Relaxed structures: R-3m NaHoS2(10-14) on Fd-3m ZnAl2O4(100)

2 cells of NaHoS2(10-14) on 2 of ZnAl2O4(100), with [1-210] along [001]; the film is strained by +2.5% and +1.1% in the plane and −0.6% along its normal. The learned potential PET-MAD placed the film on the substrate, for up to three pairs of terminations. DFT then relaxed up to 6 Å on each side of the interface, with the rest of the substrate held and the rest of the film rigid, and the same atoms of each slab alone.

The interface (36 Al, 14 Ho, 14 Na, 72 O, 28 S and 18 Zn atoms), relaxed in r2SCAN+rVV10:
182
Lattice="5.7 5.7 0 -5.7 5.7 0 0 0 51.2" pbc="T T F"
O 1.222 3.282 6.826
O 1.222 8.982 6.826
O -1.501 5.044 7.318
O 4.199 5.044 7.318
Al -0.114 4.091 7.407
Al -0.114 9.791 7.407
Zn 2.373 2.898 8.214
Zn 2.373 8.599 8.214
Al -1.512 5.674 9.04
Al 4.188 5.674 9.04
O -0.05 1.139 9.121
O -0.05 6.839 9.121
O 0.074 4.367 9.182
O -2.944 6.97 9.247
O 2.756 6.97 9.247
O 0.074 10.068 9.182
O -2.965 4.435 9.408
O 2.735 4.435 9.408
Al -4.379 5.715 9.467
Al 1.321 5.715 9.467
Zn -0.014 2.701 10.249
Zn -0.014 8.401 10.249
O -1.62 5.708 11.11
O 4.08 5.708 11.11
Al -2.848 4.278 11.273
Al 2.852 4.278 11.273
O -4.125 5.733 11.255
O 1.575 5.733 11.255
Al -2.834 7.133 11.272
Al 2.866 7.133 11.272
O -1.586 2.848 11.372
O 1.579 2.838 11.381
O -1.586 8.548 11.372
O 1.579 8.538 11.381
Zn -0.079 5.7 12.287
Zn 5.621 5.7 12.287
O -2.85 4.113 13.171
O 2.85 4.113 13.171
O -2.85 7.287 13.171
O 2.85 7.287 13.171
Al -1.425 2.85 13.286
Al 1.425 2.85 13.286
Al -1.425 8.55 13.286
Al 1.425 8.55 13.286
O 0 1.587 13.4
O 0 4.113 13.4
O 0 7.287 13.4
O 0 9.813 13.4
Zn -2.85 5.7 14.294
Zn 2.85 5.7 14.294
O -1.263 2.85 15.187
O 1.263 2.85 15.187
O -1.263 8.55 15.187
O 1.263 8.55 15.187
Al 0 1.425 15.301
Al 0 4.275 15.301
Al 0 7.125 15.301
Al 0 9.975 15.301
O -4.437 5.7 15.416
O -1.263 5.7 15.416
O 1.263 5.7 15.416
O 4.437 5.7 15.416
Zn -2.85 2.85 16.309
Zn 2.85 2.85 16.309
O 0 1.263 17.202
O 0 4.437 17.202
O 0 6.963 17.202
O 0 10.137 17.202
Al -4.275 5.7 17.316
Al -1.425 5.7 17.316
Al 1.425 5.7 17.316
Al 4.275 5.7 17.316
O -2.85 4.437 17.431
O 2.85 4.437 17.431
O -2.85 6.963 17.431
O 2.85 6.963 17.431
Zn 0 2.85 18.324
Zn 0 8.55 18.324
O -4.113 5.7 19.217
O -1.587 5.7 19.217
O 1.587 5.7 19.217
O 4.113 5.7 19.217
Al -2.85 4.275 19.332
Al 2.85 4.275 19.332
Al -2.85 7.125 19.332
Al 2.85 7.125 19.332
O -1.587 2.85 19.446
O 1.587 2.85 19.446
O -1.587 8.55 19.446
O 1.587 8.55 19.446
Zn -0.003 5.606 20.328
Zn 0 11.354 20.335
O -2.854 4.118 21.248
O -2.854 7.288 21.247
O 2.868 7.264 21.226
O 2.857 4.115 21.259
O -0.021 7.277 21.319
Al 1.427 8.538 21.308
Al -1.426 8.565 21.348
O -0.03 1.578 21.42
Al 1.435 2.846 21.382
Al -1.445 2.861 21.353
O 0.006 4.056 21.501
O 0.009 9.796 21.492
Zn -2.785 5.71 22.407
Zn 3 5.697 22.401
Al 0.002 7.002 23.109
O 1.269 8.39 23.13
Al -0.073 1.348 23.218
O 1.257 2.766 23.315
O -1.134 5.66 23.335
O -1.211 8.467 23.328
O -1.319 2.788 23.37
Al -0.045 4.214 23.488
O 4.558 5.615 23.538
O 1.323 5.681 23.469
O -4.443 5.799 23.5
Al 0.079 9.894 23.482
Zn -2.776 8.201 24.506
Zn 2.649 8.505 24.489
Al 1.716 5.435 25.206
O 1.031 9.723 25.213
O 0.311 4.327 25.309
Al -4.111 5.673 25.306
O -2.717 6.604 25.501
O 2.599 6.904 25.515
S 3.076 3.987 26.519
S 0.335 0.916 27.092
Ho 0.349 3.672 27.324
Na 0.436 9.2 27.315
Ho 3.358 6.625 27.456
S -2.304 3.609 27.608
Na -2.185 6.544 27.583
S 0.573 6.393 27.674
S 0.497 3.637 30.148
Na 0.587 0.707 30.221
S 3.349 6.499 30.208
Ho -2.272 3.569 30.295
Ho 0.6 6.385 30.303
S 0.661 9.163 30.346
Na 3.406 3.583 30.375
S -2.178 6.331 30.373
S -2.334 3.611 33.013
S 0.516 6.462 33.013
Na 0.62 3.524 33.078
S -4.975 6.289 33.143
Ho -2.231 6.373 33.079
Na 3.47 6.374 33.078
S -2.125 9.139 33.143
Ho 0.619 9.223 33.079
S -2.297 6.424 35.796
S 0.553 9.274 35.796
S 0.763 3.401 35.926
Na -2.193 3.487 35.861
Ho -5.043 6.336 35.861
Na 0.657 6.337 35.861
S 3.612 6.251 35.926
Ho -2.193 9.186 35.861
S 0.591 0.687 38.578
Ho 0.694 3.448 38.644
S 3.44 3.537 38.578
Na -2.155 6.299 38.643
Ho 3.544 6.298 38.644
Na 0.695 9.149 38.643
S -2.05 3.364 38.708
S 0.8 6.214 38.708
S 0.644 3.507 41.384
S 3.494 6.357 41.384
Ho -2.101 3.399 41.466
S -2.03 6.18 41.454
Ho 0.749 6.249 41.466
Na -4.983 6.281 41.471
S 0.82 9.03 41.454
Na -2.133 9.131 41.471
Ho -2.168 6.315 44.084
Ho 0.682 9.165 44.084
S -2.235 3.534 44.186
S 0.616 6.384 44.186
Na 0.784 3.365 44.255
Na 3.634 6.215 44.255
S -4.836 6.132 44.356
S -1.986 8.982 44.356

The strained slab of R-3m NaHoS2(10-14) alone (14 Ho, 14 Na and 28 S atoms), relaxed in r2SCAN+rVV10:
56
Lattice="5.7 5.7 0 -5.7 5.7 0 0 0 30.24" pbc="T T F"
S 0.417 0.871 6.662
S 3.267 3.721 6.661
Na -2.344 6.482 6.745
Na 0.506 9.332 6.744
S -2.162 3.45 6.828
S 0.688 6.3 6.828
Ho 0.607 3.531 6.94
Ho 3.457 6.381 6.94
Na 0.591 0.7 9.524
Ho -2.295 3.582 9.537
Na 3.44 3.551 9.525
S 0.476 3.662 9.541
Ho 0.555 6.432 9.536
S 3.326 6.512 9.541
S -2.175 6.313 9.618
S 0.675 9.163 9.618
Na 0.615 3.527 12.341
S -2.34 3.615 12.276
Ho -2.236 6.376 12.341
Na 3.465 6.377 12.341
S 0.511 6.465 12.276
Ho 0.614 9.226 12.341
S -4.98 6.292 12.406
S -2.13 9.142 12.406
Na -2.198 3.49 15.123
Ho -5.048 6.339 15.124
Na 0.652 6.34 15.123
S -2.302 6.427 15.058
Ho -2.198 9.189 15.124
S 0.548 9.277 15.058
S 0.757 3.405 15.188
S 3.607 6.255 15.188
S 0.585 0.69 17.841
S 3.435 3.54 17.841
Ho 0.689 3.451 17.906
Na -2.16 6.303 17.906
Ho 3.539 6.301 17.906
Na 0.69 9.152 17.906
S -2.055 3.367 17.971
S 0.795 6.217 17.971
S 0.639 3.51 20.647
S 3.489 6.361 20.647
Ho -2.106 3.402 20.729
S -2.035 6.183 20.717
Na -4.988 6.284 20.733
Ho 0.744 6.252 20.729
S 0.815 9.033 20.717
Na -2.138 9.134 20.733
Ho -2.173 6.318 23.346
Ho 0.677 9.168 23.346
S -2.24 3.537 23.448
S 0.611 6.387 23.448
Na 0.778 3.368 23.517
Na 3.628 6.218 23.517
S -4.841 6.136 23.618
S -1.991 8.986 23.618

The interface (36 Al, 14 Ho, 14 Na, 72 O, 28 S and 18 Zn atoms), relaxed in r2SCAN+rVV10:
182
Lattice="5.7 5.7 0 -5.7 5.7 0 0 0 51.2" pbc="T T F"
O 1.256 3.025 6.813
O 1.256 8.725 6.813
O -1.605 4.468 7.322
O 4.095 4.468 7.322
Al -0.073 3.745 7.489
Al -0.073 9.445 7.489
Zn -2.972 3.066 7.954
Zn 2.728 3.066 7.954
O -0.095 1.133 8.991
Al -1.513 5.597 9.05
Al 4.187 5.597 9.05
O -0.095 6.833 8.991
O 0.087 4.39 9.147
O -2.906 6.961 9.135
O 2.794 6.961 9.135
O 0.087 10.09 9.147
O -2.988 4.457 9.378
O 2.712 4.457 9.378
Al -4.361 5.763 9.361
Al 1.339 5.763 9.361
Zn -0.001 2.673 10.198
Zn -0.001 8.373 10.198
O -1.617 5.708 11.054
O 4.083 5.708 11.054
Al -2.876 4.289 11.216
Al 2.824 4.289 11.216
O -4.143 5.772 11.165
O 1.557 5.772 11.165
Al -2.835 7.148 11.18
Al 2.865 7.148 11.18
O 1.567 2.847 11.325
O -1.588 2.855 11.306
O 1.567 8.547 11.325
O -1.588 8.555 11.306
Zn -0.071 5.702 12.226
Zn 5.629 5.702 12.226
O -2.85 4.113 13.106
O 2.85 4.113 13.106
O -2.85 7.287 13.106
O 2.85 7.287 13.106
Al -1.425 2.85 13.221
Al 1.425 2.85 13.221
Al -1.425 8.55 13.221
Al 1.425 8.55 13.221
O 0 1.587 13.335
O 0 4.113 13.335
O 0 7.287 13.335
O 0 9.813 13.335
Zn -2.85 5.7 14.228
Zn 2.85 5.7 14.228
O -1.263 2.85 15.122
O 1.263 2.85 15.122
O -1.263 8.55 15.122
O 1.263 8.55 15.122
Al 0 1.425 15.236
Al 0 4.275 15.236
Al 0 7.125 15.236
Al 0 9.975 15.236
O -4.437 5.7 15.351
O -1.263 5.7 15.351
O 1.263 5.7 15.351
O 4.437 5.7 15.351
Zn -2.85 2.85 16.244
Zn 2.85 2.85 16.244
O 0 1.263 17.137
O 0 4.437 17.137
O 0 6.963 17.137
O 0 10.137 17.137
Al -4.275 5.7 17.251
Al -1.425 5.7 17.251
Al 1.425 5.7 17.251
Al 4.275 5.7 17.251
O -2.85 4.437 17.366
O 2.85 4.437 17.366
O -2.85 6.963 17.366
O 2.85 6.963 17.366
Zn 0 2.85 18.259
Zn 0 8.55 18.259
O -4.113 5.7 19.152
O -1.587 5.7 19.152
O 1.587 5.7 19.152
O 4.113 5.7 19.152
Al -2.85 4.275 19.267
Al 2.85 4.275 19.267
Al -2.85 7.125 19.267
Al 2.85 7.125 19.267
O -1.587 2.85 19.381
O 1.587 2.85 19.381
O -1.587 8.55 19.381
O 1.587 8.55 19.381
Zn -0.002 5.618 20.278
Zn 0.001 11.337 20.264
O -2.852 4.122 21.182
O 2.859 4.103 21.183
O -2.851 7.275 21.177
O 2.867 7.281 21.167
O -0.013 1.578 21.317
Al 1.437 2.848 21.306
Al -1.428 2.873 21.273
O 0.003 7.282 21.29
Al -1.429 8.542 21.283
Al 1.432 8.554 21.271
O 0.015 4.063 21.44
O -0.006 9.79 21.438
Zn 2.956 5.681 22.297
Zn -2.778 5.702 22.357
Al -0.049 1.341 23.102
Al 0.018 7.007 23.09
O 1.274 8.445 23.141
O 1.266 2.74 23.234
O -1.287 2.767 23.256
O -1.135 5.674 23.288
O -1.249 8.458 23.257
O -4.465 5.745 23.427
O 1.348 5.699 23.418
O 4.516 5.668 23.423
Al -0.017 9.898 23.414
Al -0.034 4.231 23.487
Zn 2.833 8.033 24.266
Zn -2.826 8.271 24.447
O 0.303 4.348 25.249
Al 1.662 5.412 25.231
Al -4.312 5.674 25.23
O 0.509 9.851 25.218
O -2.855 6.573 25.402
O 2.326 6.933 25.632
S 3.066 3.893 26.534
S 0.213 0.978 27.014
Na -0.162 3.894 27.323
Ho 0.075 9.572 27.294
Ho -2.734 6.907 27.487
S -2.924 4.166 27.599
S -0.092 6.932 27.64
Na 3.115 7.015 27.616
S -0.01 9.726 30.12
S -2.844 6.904 30.238
Na -0.035 1.235 30.273
Ho -2.949 4.14 30.276
S -0.174 4.198 30.337
Ho -0.074 6.969 30.288
Na 2.777 4.12 30.356
S 2.695 7.064 30.359
S -2.878 4.058 33.004
S -0.028 6.908 33.004
S -0.201 1.417 33.134
Ho -0.117 4.161 33.069
S 2.649 4.267 33.134
Na -2.966 7.012 33.069
Ho 2.733 7.011 33.069
Na -0.116 9.862 33.069
S -0.066 4.095 35.787
S 2.784 6.945 35.787
Ho -0.154 1.349 35.852
Na -3.003 4.199 35.852
Ho 2.696 4.199 35.852
Na -0.153 7.049 35.852
S -3.089 7.154 35.917
S -0.239 10.004 35.917
S -0.103 1.282 38.57
S 2.747 4.132 38.57
Na -0.191 4.237 38.634
Ho -3.042 7.086 38.635
Na 2.659 7.087 38.634
Ho -0.192 9.936 38.635
S -3.126 4.342 38.699
S -0.276 7.192 38.699
S -0.31 4.362 41.445
S -2.983 7.036 41.375
S 2.54 7.212 41.445
S -0.133 9.886 41.375
Na -0.209 1.409 41.462
Ho -3.091 4.291 41.457
Na 2.641 4.259 41.462
Ho -0.241 7.141 41.457
Ho -0.175 4.224 44.075
Ho 2.675 7.074 44.075
S -2.956 4.157 44.177
S -0.106 7.008 44.177
Na -3.125 7.176 44.245
Na -0.275 10.025 44.245
S -0.358 1.556 44.347
S 2.492 4.406 44.347
